Relaxed structures: CuGa2 with Ag on 3 of 7 Cu sites and Zn on 7 of 14 Ga sites

The cell and atoms relaxed within their starting symmetry. The learned potential PET-MAD chose the sites of any additives.

The crystal (Ag3Cu4Ga7Zn7), relaxed in r2SCAN:
21
Lattice="6.0709 -0.5922 -0.0678 0.5487 6.6486 0.0467 2.1315 1.9056 7.9134" pbc="T T T"
Zn 4.346 1.528 0.144
Ga 5.929 3.442 0.878
Ag 4.255 5.638 1.154
Ga 2.023 1.154 1.358
Zn 3.575 3.112 2.056
Ag 1.828 5.211 2.325
Zn 6.278 6.704 2.645
Zn 1.173 2.747 3.191
Cu 5.514 4.192 3.389
Zn 3.983 6.192 3.821
Ga 4.873 1.835 4.218
Cu 3.177 3.785 4.498
Ga 7.609 5.127 4.844
Ga 2.481 1.424 5.269
Cu 6.891 2.759 5.606
Ga 5.177 4.661 5.879
Ga 6.642 6.991 6.39
Cu 4.555 2.315 6.741
Zn 2.82 4.361 6.998
Zn 4.332 6.441 7.555
Ag 2.181 1.908 7.878
